Relaxed point defects in Ba4Hf3S10 (I4/mmm)

Each is one defect in a periodic cell, named by the atoms that it adds and removes. Nearby atoms may have rearranged, and its site needn't be the most stable one. Unless it was free, the lattice is the bulk crystal's, which may come from another functional.

S in place of one Hf atom (Ba16Hf11S41, charge -2), relaxed in r2SCAN+rVV10:
68
Lattice="-9.9245 0 0 -4.9623 9.9245 0 2.4811 -2.4811 -17.7299" pbc="T T T"
Hf -7.501 2.397 -17.724
S 0.145 -2.413 -17.561
S -7.461 0.054 -17.613
S -2.178 -0.108 -17.514
S -4.938 2.351 -17.281
S -3.165 6.304 -17.147
Ba -10.057 5.169 -15.39
Ba -4.875 -0.15 -15.334
Ba 0.211 -0.004 -15.271
S -2.11 2.648 -15.305
S -7.863 2.758 -15.225
Ba -5.261 4.913 -15.206
S -7.609 7.244 -15.221
S -12.098 7.733 -15.053
S -4.972 2.458 -13.102
S -2.446 0.026 -12.928
S -4.962 7.446 -12.941
Hf -2.485 2.507 -12.781
S -2.468 4.985 -12.83
S -7.463 0.078 -12.713
Hf -7.481 2.511 -12.683
Hf -12.409 7.463 -12.704
Hf -7.453 7.46 -12.7
S -7.439 4.994 -12.614
S -9.94 2.489 -12.47
S -9.898 7.49 -12.543
Ba 0.007 -0.08 -10.583
Ba -4.959 0.089 -10.625
Ba -9.984 5.03 -10.573
Ba -4.917 5.003 -10.594
S -2.691 2.486 -10.269
S -7.199 2.565 -10.191
S -12.506 7.481 -10.169
S -7.293 7.558 -10.201
S -5.121 -0.101 -7.562
S 0.113 -0.058 -7.526
S -4.772 5.05 -7.489
S -10.143 5.082 -7.512
Ba -2.468 2.574 -7.164
Ba -7.391 7.477 -7.162
Ba -7.435 2.388 -7.132
Ba -12.448 7.478 -7.073
S -2.495 -0.003 -5.204
S -7.44 5.006 -5.224
Hf -4.949 0.025 -5.085
S -9.917 2.512 -5.143
S -4.921 2.478 -5.124
Hf -9.919 4.949 -5.007
Hf -4.966 4.948 -4.984
Hf -0.015 0.02 -4.915
S -9.956 7.462 -4.893
S -7.428 0.061 -4.79
S -4.919 7.427 -4.776
S -2.476 4.955 -4.626
Ba -7.539 7.513 -2.69
S -0.249 0.201 -2.567
S -4.742 0.163 -2.512
S -5.333 4.561 -2.495
S -9.567 4.86 -2.502
Ba -12.295 7.596 -2.496
Ba -7.646 2.258 -2.265
Ba -2.404 2.506 -2.345
S -5.123 7.272 -0.808
S -12.435 5.198 -0.376
S -9.567 7.417 -0.202
S -12.361 9.769 -0.145
Hf -5.036 4.831 -0.019
Hf -9.992 9.811 -0.035

S in place of one Hf atom (Ba16Hf11S41, charge +3, atomic moments summing to 0.7 μB), relaxed in r2SCAN+rVV10:
68
Lattice="-9.9245 0 0 -4.9623 9.9245 0 2.4811 -2.4811 -17.7299" pbc="T T T"
S -7.787 -0.047 -17.695
S -2.347 0.019 -17.707
S -4.993 2.388 -17.669
Hf -2.538 2.405 -17.684
S -3.179 6.763 -17.103
S -5.745 7.477 -16.22
Ba -5.164 -0.114 -15.531
S -11.987 6.951 -15.436
Ba -0.016 0.404 -15.258
S -7.43 2.501 -15.25
S -2.389 2.758 -15.261
Ba -9.666 4.79 -15.269
S -7.605 7.439 -15.281
Ba -5.025 4.627 -15.171
S -9.916 7.411 -13.062
S -7.475 -0.076 -13.015
S -2.417 -0.011 -12.891
S -4.928 2.352 -12.855
S -4.948 7.376 -12.894
S -7.388 4.932 -12.754
Hf -7.4 2.419 -12.689
S -9.892 2.522 -12.748
S -2.499 4.948 -12.661
Hf -2.462 2.464 -12.65
Hf -12.416 7.405 -12.607
Hf -7.425 7.443 -12.616
Ba 0.045 0.001 -10.708
Ba -4.909 -0.007 -10.627
Ba -4.957 4.878 -10.619
Ba -9.894 4.959 -10.639
S -7.342 2.337 -10.227
S -2.473 2.411 -10.193
S -12.284 7.544 -10.221
S -7.504 7.486 -10.206
S 0.198 -0.098 -7.629
S -9.91 5.087 -7.552
S -4.886 4.99 -7.521
S -4.71 0.065 -7.384
Ba -7.269 2.552 -7.134
Ba -2.453 2.603 -7.109
Ba -12.313 7.399 -7.11
Ba -7.373 7.436 -7.095
Hf 0.24 0.023 -5.248
S -9.77 2.491 -5.124
Hf -9.876 4.965 -5.09
S -7.397 5.034 -4.987
Hf -4.916 5.027 -5.038
Hf -4.923 0.039 -4.941
S -2.299 0.078 -4.87
S -2.427 4.961 -4.886
S -9.911 7.488 -4.884
S -4.819 7.496 -4.924
S -4.94 2.541 -4.821
S -7.359 0.059 -4.561
S -1.196 0.069 -3.094
S -4.443 0.065 -2.473
S -9.875 4.848 -2.526
Ba -7.627 7.186 -2.494
Ba -12.303 7.384 -2.457
Ba -7.442 2.629 -2.432
Ba -2.58 2.827 -2.371
S -5.016 5.139 -2.444
S -5.158 7.622 -0.462
S -7.521 0.096 -0.448
Hf -10.162 9.863 -0.212
S -9.817 7.443 -0.093
Hf -10.006 4.802 -0.028
S -12.456 5.256 -0.046

S in place of one Hf atom (Ba16Hf11S41, charge -1, atomic moments summing to 0.7 μB), loosely relaxed in r2SCAN+rVV10:
68
Lattice="-9.9245 0 0 -4.9623 9.9245 0 2.4811 -2.4811 -17.7299" pbc="T T T"
Hf -2.515 2.354 -17.714
S 0.232 -2.382 -17.569
S -2.16 -0.092 -17.588
S -7.465 0.06 -17.612
S -4.919 2.342 -17.281
S -3.347 6.2 -16.954
Ba -4.863 -0.169 -15.368
Ba -9.991 5.123 -15.381
Ba 0.18 0.013 -15.273
S -2.106 2.631 -15.285
S -7.87 2.713 -15.215
S -7.543 7.273 -15.243
S -12.099 7.646 -15.156
Ba -5.398 4.783 -15.092
S -4.992 2.372 -13.087
S -2.442 -0.004 -12.931
S -2.508 4.951 -12.861
S -4.975 7.389 -12.935
S -7.486 0.005 -12.817
Hf -2.504 2.469 -12.75
Hf -7.5 2.462 -12.669
Hf -12.442 7.411 -12.716
Hf -7.467 7.439 -12.704
S -9.923 7.457 -12.668
S -7.481 4.959 -12.598
S -9.955 2.455 -12.454
Ba 0.016 -0.118 -10.588
Ba -4.972 0.04 -10.645
Ba -10.03 5.033 -10.593
Ba -4.94 4.955 -10.599
S -2.721 2.489 -10.26
S -7.202 2.466 -10.206
S -12.463 7.449 -10.21
S -7.352 7.558 -10.219
S -5.121 -0.017 -7.554
S 0.157 -0.057 -7.534
S -10.143 5.115 -7.533
S -4.788 5.059 -7.497
Ba -7.367 7.501 -7.155
Ba -7.413 2.392 -7.118
Ba -2.499 2.609 -7.146
Ba -12.439 7.511 -7.079
S -2.481 0.024 -5.223
S -9.921 2.541 -5.158
S -7.436 5.031 -5.212
Hf -4.937 0.051 -5.076
S -4.913 2.521 -4.999
Hf -9.914 4.978 -5.04
Hf -4.96 4.995 -4.993
Hf -0.004 0.053 -4.917
S -9.94 7.491 -4.912
S -7.41 0.096 -4.754
S -4.906 7.467 -4.792
S -2.471 5 -4.647
Ba -7.509 7.51 -2.697
S -0.242 0.239 -2.566
S -4.671 0.119 -2.502
S -5.343 4.774 -2.462
S -9.589 4.89 -2.505
Ba -12.268 7.601 -2.523
Ba -2.386 2.559 -2.405
Ba -7.632 2.314 -2.272
S -5.095 7.386 -0.688
S -12.422 5.248 -0.348
S -9.517 7.426 -0.154
S -12.344 9.77 -0.151
Hf -9.959 4.883 -0.002
Hf -9.987 9.812 -0.047

Ba in place of one S atom (Ba17Hf12S39, charge +2), loosely relaxed in r2SCAN+rVV10:
68
Lattice="-9.9245 0 0 -4.9623 9.9245 0 2.4811 -2.4811 -17.7299" pbc="T T T"
Hf -7.388 -2.47 -17.724
S -7.45 4.951 -17.507
S -4.953 2.577 -17.365
S -2.501 5.003 -17.372
S -9.923 7.41 -17.308
Ba -0.121 0.015 -15.887
Ba -4.686 0.036 -15.442
Ba -9.905 4.791 -15.368
S -2.16 2.263 -15.257
Ba -4.973 5.185 -15.317
S -7.161 7.655 -15.258
S -7.749 -2.095 -15.156
S -7.681 2.115 -15.171
S -4.92 2.51 -13.095
S -2.436 4.768 -12.982
S -7.639 5.156 -12.965
S -10.006 7.663 -13.01
Ba -7.768 0.036 -12.831
Hf -7.278 2.895 -12.807
Hf -12.345 7.041 -12.756
S -2.613 -0.006 -12.685
Hf -2.372 2.35 -12.712
Hf -7.381 7.543 -12.723
S -4.904 7.444 -12.554
S -9.821 2.246 -12.482
Ba -9.92 4.946 -10.604
Ba -4.937 4.888 -10.593
Ba -4.783 -0.015 -10.445
S -7.17 2.311 -10.381
Ba -0.484 -0.084 -10.315
S -12.277 7.665 -10.33
S -2.628 2.549 -10.216
S -7.594 7.34 -10.2
S -10.031 4.849 -7.514
S -4.826 4.89 -7.518
S -4.75 0.061 -7.442
S -0.208 0.157 -7.406
Ba -7.428 2.463 -7.177
Ba -12.367 7.365 -7.149
Ba -7.472 7.502 -7.069
Ba -2.498 2.501 -7.036
S -7.44 0.009 -5.189
S -7.437 4.931 -5.119
S -4.937 7.447 -5.093
Hf -4.966 0.001 -4.98
Hf -9.903 4.943 -5.035
Hf -4.968 4.984 -5.042
S -9.946 7.428 -4.98
Hf 0.013 -0.005 -4.94
S -4.967 2.491 -4.769
S -9.925 2.478 -4.715
S -2.474 4.948 -4.737
S -2.48 -0.018 -4.587
S -5.311 -0.152 -2.454
Ba -7.443 2.491 -2.5
Ba -2.506 2.525 -2.48
S -9.634 5.121 -2.459
S -5.209 5.223 -2.465
Ba -12.352 7.335 -2.477
S -9.555 -0.248 -2.424
Ba -7.459 7.502 -2.402
S -2.478 0.023 -0.295
S -5.046 2.507 -0.261
S -9.884 2.482 -0.243
S -12.388 4.995 -0.246
Hf -9.862 4.953 -0.032
Hf -4.984 5.029 -0.025
Hf -9.962 9.905 -0.023

Ba in place of one S atom (Ba17Hf12S39, charge +4), relaxed in r2SCAN+rVV10:
68
Lattice="-9.9245 0 0 -4.9623 9.9245 0 2.4811 -2.4811 -17.7299" pbc="T T T"
S 0.333 1.737 -17.696
Hf -2.597 2.284 -17.706
S -4.995 6.76 -17.652
Hf -7.417 7.407 -17.699
Hf -7.534 3.035 -17.621
S -1.746 4.628 -17.584
S -8.423 5.173 -17.628
Hf -2.457 6.81 -17.637
S -12.473 7.635 -15.353
S -2.603 2.391 -15.271
S -7.236 2.613 -15.269
S -7.493 7.495 -15.242
Ba -4.884 -0.022 -15.13
Ba -0.164 -0.022 -15.07
Ba -4.965 4.999 -14.968
Ba -9.896 5.016 -14.896
S -7.452 0.044 -12.871
S -9.923 2.491 -12.9
S -2.491 5.014 -12.859
S -9.947 7.475 -12.788
S -4.983 7.48 -12.791
S -2.497 0.034 -12.731
S -4.955 2.514 -12.703
S -7.44 4.998 -12.743
Hf -12.426 7.502 -12.657
Hf -7.439 2.505 -12.634
Hf -2.486 2.517 -12.646
Hf -7.46 7.482 -12.603
Ba -4.995 0.024 -10.614
Ba 0.008 0.068 -10.566
Ba -9.927 4.967 -10.55
Ba -4.951 5.01 -10.597
S -7.507 2.485 -10.204
S -2.394 2.578 -10.21
S -12.432 7.494 -10.221
S -7.466 7.486 -10.173
S -5.061 -0.009 -7.563
S -5.003 5.08 -7.538
S 0.058 0.228 -7.421
S -9.829 4.748 -7.422
Ba -2.402 2.508 -7.163
Ba -7.441 2.498 -7.135
Ba -7.426 7.423 -7.131
Ba -12.43 7.509 -7.143
Hf -4.949 -0.046 -5.151
S -4.908 2.499 -5.132
Hf -4.944 5.032 -5.118
S -9.93 7.429 -5.067
S -2.479 0.029 -5.024
Hf 0.006 0.058 -4.986
Hf -9.899 4.947 -4.985
S -2.458 4.946 -4.976
S -4.929 7.5 -4.955
S -7.432 0.055 -4.824
S -7.405 4.939 -4.827
S -9.883 2.503 -4.347
Ba -2.92 2.474 -2.799
Ba -6.793 2.457 -2.736
Ba -7.451 7.429 -2.69
Ba -12.427 7.488 -2.685
S -4.856 -0.11 -2.501
S -4.843 5.032 -2.468
S -0.243 -0.235 -2.358
S -9.952 5.367 -2.391
Ba -9.805 2.509 -1.129
S -7.54 4.661 -0.18
S -7.657 0.566 -0.144
S -4.735 2.38 -0.096

Ba in place of one S atom (Ba17Hf12S39, charge +3, atomic moments summing to 0.7 μB), relaxed in r2SCAN+rVV10:
68
Lattice="-9.9245 0 0 -4.9623 9.9245 0 2.4811 -2.4811 -17.7299" pbc="T T T"
S -7.438 4.949 -17.51
S -4.951 2.594 -17.353
S -2.501 4.998 -17.375
S -9.923 7.395 -17.286
Ba -0.11 0.01 -15.914
Ba -4.703 0.049 -15.483
Ba -9.906 4.754 -15.446
Ba -4.974 5.195 -15.375
S -2.156 2.239 -15.25
S -7.151 7.666 -15.243
S -7.778 -2.11 -15.14
S -7.684 2.105 -15.147
S -4.929 2.56 -13.105
S -2.372 4.762 -13.051
S -7.761 5.173 -12.997
S -10.025 7.736 -13.029
Ba -7.763 0.026 -12.82
Hf -7.289 2.936 -12.815
Hf -12.326 7.021 -12.785
S -2.644 -0.004 -12.677
Hf -2.35 2.342 -12.734
Hf -7.383 7.553 -12.74
S -9.819 2.26 -12.454
S -4.912 7.468 -12.514
Ba -9.939 4.958 -10.552
Ba -4.907 4.887 -10.549
Ba -4.791 -0.012 -10.412
S -7.154 2.322 -10.402
S -12.258 7.607 -10.354
Ba -0.509 -0.071 -10.277
S -2.622 2.56 -10.24
S -7.603 7.339 -10.223
S -10.033 4.849 -7.503
S -4.822 4.886 -7.509
S -4.743 0.058 -7.435
S -0.203 0.151 -7.398
Ba -7.424 2.463 -7.158
Ba -12.367 7.366 -7.128
Ba -7.473 7.494 -7.057
Ba -2.498 2.5 -7.019
S -7.437 0.009 -5.17
S -7.436 4.927 -5.105
S -4.939 7.444 -5.077
Hf -4.962 -0.001 -4.974
Hf -9.904 4.941 -5.032
Hf -4.966 4.978 -5.037
S -9.94 7.425 -4.965
Hf 0.013 -0.008 -4.936
S -4.957 2.487 -4.762
S -9.927 2.475 -4.716
S -2.473 4.948 -4.726
S -2.477 -0.019 -4.586
Ba -7.438 2.483 -2.519
Ba -2.496 2.517 -2.485
S -9.631 5.107 -2.454
S -5.21 5.215 -2.462
Ba -12.351 7.336 -2.485
S -9.552 -0.241 -2.418
S -5.306 -0.155 -2.447
Ba -7.461 7.499 -2.416
S -2.476 0.02 -0.287
S -5.05 2.503 -0.259
S -9.856 2.479 -0.211
S -12.385 4.991 -0.24
Hf -9.856 4.951 -0.051
Hf -9.867 0.004 -0.014
Hf -4.99 5.022 -0.044
Hf -9.969 9.903 -0.034

Hf in place of one S atom (Ba16Hf13S39, charge +2), loosely relaxed in r2SCAN+rVV10:
68
Lattice="-9.9245 0 0 -4.9623 9.9245 0 2.4811 -2.4811 -17.7299" pbc="T T T"
Hf -2.564 2.577 -17.719
S -7.488 4.921 -17.437
S -4.991 2.583 -17.268
S -2.511 5.027 -17.288
S -9.961 7.411 -17.257
Ba -0.232 0.011 -16.267
Ba -4.765 0.019 -15.281
Ba -9.882 4.764 -15.304
S -7.115 7.66 -15.265
S -2.121 2.247 -15.244
Ba -4.937 5.198 -15.236
S -7.664 -1.809 -15.138
S -7.663 1.815 -15.145
Hf -8.608 -0.058 -13.624
S -4.847 2.527 -13.05
S -7.523 4.949 -13.019
S -2.379 4.938 -12.998
S -9.833 7.475 -13.011
Hf -2.375 2.44 -12.715
Hf -7.35 7.484 -12.736
S -2.599 -0.008 -12.615
Hf -7.208 2.549 -12.628
Hf -12.204 7.393 -12.567
S -4.823 7.689 -12.63
S -9.725 2.025 -12.55
Ba -4.995 0.03 -10.584
Ba -9.853 4.931 -10.638
Ba -4.848 4.962 -10.624
Ba -0.294 -0.1 -10.305
S -7.122 2.533 -10.2
S -2.471 2.616 -10.241
S -7.409 7.25 -10.238
S -12.176 7.487 -10.146
S -4.747 0.057 -7.483
S -10.011 4.843 -7.487
S -4.808 4.912 -7.5
S -0.202 0.185 -7.388
Ba -7.438 2.504 -7.106
Ba -2.503 2.517 -7.056
Ba -12.361 7.34 -7.058
Ba -7.483 7.486 -7.1
S -7.445 0.013 -5.151
S -7.444 4.952 -5.076
S -4.977 7.457 -5.077
Hf -4.97 0 -5.029
Hf -9.91 4.944 -5.015
Hf -4.977 4.995 -5.033
S -9.935 7.435 -4.969
Hf -0.003 0.003 -4.948
S -4.988 2.492 -4.792
S -9.955 2.482 -4.664
S -2.483 4.959 -4.697
S -2.489 -0.001 -4.603
Ba -7.459 2.48 -2.527
Ba -2.607 2.518 -2.53
Ba -12.324 7.34 -2.462
S -9.549 -0.296 -2.421
S -5.281 -0.157 -2.447
S -9.616 5.161 -2.433
S -5.226 5.229 -2.438
Ba -7.463 7.51 -2.442
S -9.963 2.473 -0.393
S -5.157 2.505 -0.296
S -12.422 5.04 -0.267
S -7.459 9.875 -0.301
Hf -9.896 0.015 -0.045
Hf -9.888 4.928 -0.026
Hf -10.023 9.869 -0.007

Hf in place of one S atom (Ba16Hf13S39, charge +4), relaxed in r2SCAN+rVV10:
68
Lattice="-9.9245 0 0 -4.9623 9.9245 0 2.4811 -2.4811 -17.7299" pbc="T T T"
Hf -7.774 0.297 -17.659
S -9.791 2.217 -17.652
Hf -2.415 2.555 -17.72
Hf -7.351 3.115 -17.707
S -1.814 4.958 -17.676
S -7.256 1.726 -15.628
S -7.252 7.499 -15.305
S -2.819 7.461 -15.27
S -2.545 2.438 -15.229
Ba -9.989 4.878 -15.117
Ba -4.701 -0.04 -15.012
Ba -4.853 4.923 -14.981
Ba -0.191 -0.006 -14.866
S -7.432 4.835 -13.047
S -9.927 7.368 -12.993
S -9.891 2.457 -12.897
S -4.97 2.42 -12.775
S -2.468 4.913 -12.82
S -7.435 -0.06 -12.727
Hf -7.447 7.327 -12.687
Hf -12.415 7.394 -12.683
S -2.48 -0.074 -12.643
Hf -7.428 2.386 -12.582
Hf -2.48 2.43 -12.644
S -4.985 7.381 -12.635
Ba -9.943 4.925 -10.664
Ba -4.972 -0.166 -10.583
Ba 0.015 -0.038 -10.568
Ba -4.953 4.898 -10.595
S -7.493 2.506 -10.207
S -2.422 2.476 -10.211
S -7.583 7.218 -10.247
S -12.306 7.347 -10.228
S -9.96 4.961 -7.554
S -5.074 -0.197 -7.492
S 0.087 -0.059 -7.518
S -4.943 4.916 -7.528
Ba -2.493 2.432 -7.158
Ba -7.455 7.371 -7.164
Ba -7.449 2.354 -7.119
Ba -12.424 7.41 -7.137
Hf -9.93 4.877 -5.204
S -2.506 -0.065 -5.082
Hf -0.018 -0.05 -5.06
S -4.969 2.415 -5.063
Hf -4.968 4.917 -5.098
Hf -4.974 -0.112 -5.048
S -9.94 2.428 -4.962
S -4.973 7.39 -4.996
S -7.474 4.908 -4.909
S -2.458 4.952 -4.852
S -7.454 -0.058 -4.777
S -9.95 7.317 -4.697
Ba -2.647 2.491 -2.862
Ba -7.369 7.398 -2.767
Ba -7.198 2.457 -2.704
Ba -12.542 7.406 -2.61
S -0.268 -0.12 -2.474
S -4.982 4.973 -2.488
S -4.777 0.07 -2.446
S -9.778 4.135 -1.992
Hf -4.651 0.343 -0.011
S -2.297 1.111 -0.026
S -8.241 1.28 -0.002
S -5.363 2.611 -0.008
S -7.383 5.847 -0.007
S -10.517 7.886 -0.029
Hf -5.121 9.691 -0.003

Hf in place of one S atom (Ba16Hf13S39, charge +6), loosely relaxed in r2SCAN+rVV10:
68
Lattice="-9.9245 0 0 -4.9623 9.9245 0 2.4811 -2.4811 -17.7299" pbc="T T T"
Hf -7.423 -2.471 -17.71
S -7.388 -0.016 -17.654
S -9.902 2.488 -17.682
Hf -2.455 2.494 -17.726
S -2.479 0.024 -17.556
S -9.919 7.424 -17.247
Ba 0.029 0.111 -15.455
Ba -4.981 4.829 -15.526
Ba -4.898 0.11 -15.403
Ba -9.802 4.871 -15.406
S -7.292 2.483 -15.315
S -2.485 2.67 -15.264
S -7.014 7.369 -15.175
S -2.973 7.376 -15.184
S -9.749 2.669 -13.016
S -4.791 2.237 -12.925
Hf -7.254 2.479 -12.866
Hf -12.284 7.418 -12.944
S -2.079 -0.034 -12.841
Hf -2.305 2.465 -12.811
S -9.801 7.435 -12.844
Hf -7.297 7.433 -12.795
S -7.353 -0.07 -12.687
S -7.027 4.986 -12.738
S -2.387 5.011 -12.595
S -4.633 7.431 -11.53
Ba 0.232 0.62 -10.728
Ba -4.75 4.298 -10.667
Ba -9.658 4.854 -10.665
Ba -4.729 0.078 -10.63
S -2.314 2.396 -10.267
S -7.308 2.507 -10.289
S -7.811 7.451 -10.066
Hf -5.58 7.447 -9.284
S -0.215 -0.595 -7.891
S -5.181 5.576 -7.86
S -4.874 -0.123 -7.494
S -9.866 5.1 -7.548
Ba -7.484 2.662 -7.159
Ba -2.497 2.247 -7.123
Ba -12.304 7.45 -7.037
Ba -7.786 7.48 -6.724
S -7.548 0.098 -5.314
S -2.576 4.874 -5.269
S -9.982 2.419 -5.179
S -5.016 2.549 -5.244
Hf -10.038 4.922 -5.086
Hf -5.086 0.052 -5.003
S -7.487 4.962 -4.853
Hf -5 4.987 -4.851
Hf -0.011 -0.02 -4.759
S -4.946 7.452 -4.831
S -2.522 0.007 -4.689
S -10.104 7.452 -4.673
S -10.096 4.765 -2.566
S -5.343 0.231 -2.481
Ba -7.475 2.622 -2.46
S -4.774 4.803 -2.502
S -9.536 0.121 -2.437
Ba -2.497 2.465 -2.423
Ba -7.497 7.422 -2.397
Ba -12.398 7.414 -2.349
S -2.476 0.015 -0.28
S -7.418 4.98 -0.196
Hf -9.914 4.949 -0.123
S -9.923 7.453 -0.132
S -4.953 7.463 -0.122
Hf -4.979 0.036 -0.043

Hf in place of one S atom (Ba16Hf13S39, charge +3, atomic moments summing to 0.7 μB), relaxed in r2SCAN+rVV10:
68
Lattice="-9.9245 0 0 -4.9623 9.9245 0 2.4811 -2.4811 -17.7299" pbc="T T T"
S -7.475 4.914 -17.435
S -4.991 2.574 -17.26
S -2.506 5.016 -17.293
S -9.953 7.398 -17.25
Ba -0.234 -0.008 -16.245
Ba -9.889 4.756 -15.362
Ba -4.745 0.015 -15.315
Ba -4.954 5.186 -15.313
S -2.131 2.232 -15.238
S -7.107 7.652 -15.246
S -7.661 -1.82 -15.115
S -7.64 1.817 -15.119
Hf -8.508 0.002 -13.606
S -4.857 2.583 -13.054
S -2.35 4.927 -13.054
S -7.565 4.979 -13.051
S -9.852 7.499 -13.006
Hf -2.381 2.42 -12.741
Hf -7.376 7.487 -12.746
S -2.705 -0.003 -12.603
Hf -7.195 2.617 -12.609
Hf -12.201 7.329 -12.582
S -4.816 7.882 -12.589
S -9.74 1.966 -12.548
Ba -5.077 0.038 -10.57
Ba -9.831 4.919 -10.59
Ba -4.823 4.979 -10.582
Ba -0.492 -0.039 -10.268
S -2.474 2.649 -10.267
S -7.404 7.222 -10.259
S -7.13 2.609 -10.2
S -12.151 7.372 -10.175
S -4.739 0.054 -7.492
S -10.006 4.83 -7.483
S -4.801 4.906 -7.493
S -0.174 0.183 -7.374
Ba -7.44 2.499 -7.089
Ba -12.368 7.341 -7.057
Ba -7.477 7.473 -7.089
Ba -2.499 2.519 -7.044
S -7.436 0.009 -5.124
S -7.438 4.944 -5.06
S -4.974 7.452 -5.064
Hf -4.961 -0.005 -5.037
Hf -9.908 4.939 -5.027
Hf -4.971 4.989 -5.033
S -9.931 7.429 -4.977
Hf 0.004 0.001 -4.942
S -4.978 2.486 -4.79
S -9.956 2.479 -4.652
S -2.476 4.957 -4.696
S -2.485 -0.002 -4.618
Ba -7.45 2.465 -2.538
Ba -2.601 2.504 -2.533
Ba -12.323 7.335 -2.475
Ba -7.454 7.512 -2.459
S -9.548 -0.297 -2.414
S -5.256 -0.17 -2.447
S -9.611 5.164 -2.443
S -5.209 5.219 -2.435
S -9.947 2.467 -0.367
S -5.153 2.494 -0.284
S -7.451 9.865 -0.277
S -12.411 5.028 -0.24
Hf -9.888 0.007 -0.053
Hf -9.882 4.924 -0.074
Hf -5.049 5.048 -0.01
Hf -10.02 9.862 -0.026

Hf in place of one S atom (Ba16Hf13S39, charge +5, atomic moments summing to 0.7 μB), relaxed in r2SCAN+rVV10:
68
Lattice="-9.9245 0 0 -4.9623 9.9245 0 2.4811 -2.4811 -17.7299" pbc="T T T"
S 0.251 -1.391 -17.723
S -4.679 4.164 -17.726
S -8.238 5.468 -17.727
Hf -2.661 7.067 -17.727
S -7.13 2.006 -15.778
S -2.624 2.47 -15.253
S -2.681 7.149 -15.261
S -7.255 7.446 -15.299
Ba -4.761 -0.083 -15.003
Ba -10.044 4.895 -15.027
Ba -0.222 -0.046 -14.867
Ba -4.87 4.886 -14.744
S -7.485 4.815 -12.958
S -7.455 -0.061 -12.919
S -9.908 2.423 -12.931
S -9.932 7.364 -12.913
S -2.505 -0.099 -12.689
S -4.991 2.376 -12.726
Hf -7.453 7.323 -12.677
Hf -12.418 7.385 -12.663
S -4.981 7.378 -12.678
Hf -2.484 2.402 -12.602
S -2.48 4.879 -12.635
Hf -7.453 2.371 -12.528
Ba -4.982 -0.158 -10.58
Ba 0 -0.08 -10.559
Ba -9.929 4.897 -10.627
Ba -4.984 4.899 -10.561
S -2.394 2.341 -10.194
S -7.533 2.412 -10.177
S -7.521 7.211 -10.237
S -12.355 7.458 -10.227
S -10.039 4.875 -7.551
S -5.048 -0.208 -7.5
S 0.07 -0.005 -7.5
S -4.851 4.827 -7.532
Ba -2.479 2.394 -7.153
Ba -12.408 7.378 -7.152
Ba -7.468 7.372 -7.186
Ba -7.457 2.311 -7.104
Hf -9.937 4.846 -5.205
Hf -4.969 -0.128 -5.069
S -2.497 -0.083 -5.067
Hf -0.007 -0.074 -5.058
Hf -4.957 4.881 -5.117
S -4.954 7.353 -5.092
S -4.977 2.379 -5.029
S -7.47 4.855 -5.024
S -7.446 -0.087 -4.801
S -9.931 2.411 -4.816
S -2.462 4.897 -4.775
S -9.964 7.292 -4.786
Ba -7.356 7.357 -2.986
Ba -2.685 2.409 -2.866
Ba -7.232 2.396 -2.723
Ba -12.516 7.37 -2.702
S -0.219 -0.29 -2.467
S -5.128 4.952 -2.477
S -4.761 -0.007 -2.431
S -9.591 4.487 -1.953
Hf -4.612 0.314 -0.002
S -8.555 1.462 -0.002
S -5.442 2.551 0.002
Hf -10.385 3.132 -0.004
S -2.486 4.516 -0.026
Hf -4.905 5.073 -0.002
Hf -9.454 5.959 0
S -4.042 7.397 -0.003

Hf in place of one Ba atom (Ba15Hf13S40, charge +2), loosely relaxed in r2SCAN+rVV10:
68
Lattice="-9.9245 0 0 -4.9623 9.9245 0 2.4811 -2.4811 -17.7299" pbc="T T T"
S 0 2.396 -17.468
S -7.931 4.953 -17.462
S -1.995 4.986 -17.453
S -4.962 -2.379 -17.449
S -7.149 2.257 -15.338
S -2.791 2.351 -15.328
Ba -4.957 4.949 -15.348
S -7.088 7.557 -15.336
S -2.831 7.67 -15.339
Ba -4.929 -0.054 -15.247
Ba -0.054 0.08 -15.248
Ba -9.917 4.943 -15.075
S -9.923 7.442 -13.074
S -9.927 2.483 -13.022
S -7.368 4.946 -12.982
S -2.551 4.969 -13.003
S -2.466 0.002 -12.814
Hf -7.417 7.433 -12.76
S -7.448 -0.01 -12.692
Hf -7.427 2.459 -12.711
Hf -2.509 2.492 -12.729
Hf -12.422 7.445 -12.706
S -4.966 2.437 -12.631
S -4.956 7.468 -12.549
Ba -4.939 -0.1 -10.596
Ba -0.033 0.135 -10.589
Ba -9.906 4.941 -10.622
Ba -4.969 4.922 -10.589
S -7.592 2.556 -10.251
S -2.358 2.572 -10.263
S -7.638 7.375 -10.302
S -12.195 7.318 -10.241
S -4.761 0.135 -7.463
S -0.206 0.154 -7.458
S -5.151 4.807 -7.455
S -9.73 4.812 -7.435
Ba -7.449 7.426 -7.245
Ba -2.474 2.431 -7.092
Ba -7.462 2.537 -7.089
Ba -12.362 7.408 -7.117
S -7.435 0.03 -5.216
S -2.48 4.903 -5.184
S -9.745 7.435 -5.178
S -5.11 7.437 -5.211
Hf -4.945 -0.031 -5.015
Hf 0.012 -0.036 -5.012
Hf -9.919 4.975 -4.985
Hf -4.965 4.975 -5.006
S -9.915 2.471 -4.566
S -4.957 2.47 -4.609
S -2.471 0.13 -4.494
S -7.435 4.822 -4.468
Ba -7.409 7.45 -2.686
Ba -7.421 2.101 -2.505
Ba -2.501 2.832 -2.488
S -10.6 5.648 -2.439
S -4.319 5.654 -2.446
S -14.214 9.233 -2.438
S -10.578 9.235 -2.447
Hf -12.409 7.445 -1.451
S -9.905 2.492 -0.54
S -7.442 9.732 -0.478
S -4.978 2.489 -0.384
S -7.444 5.223 -0.432
Hf -4.97 -0.008 -0.064
Hf -9.89 4.937 -0.063
Hf -4.956 4.983 -0.056
Hf -0.034 0.044 -0.049
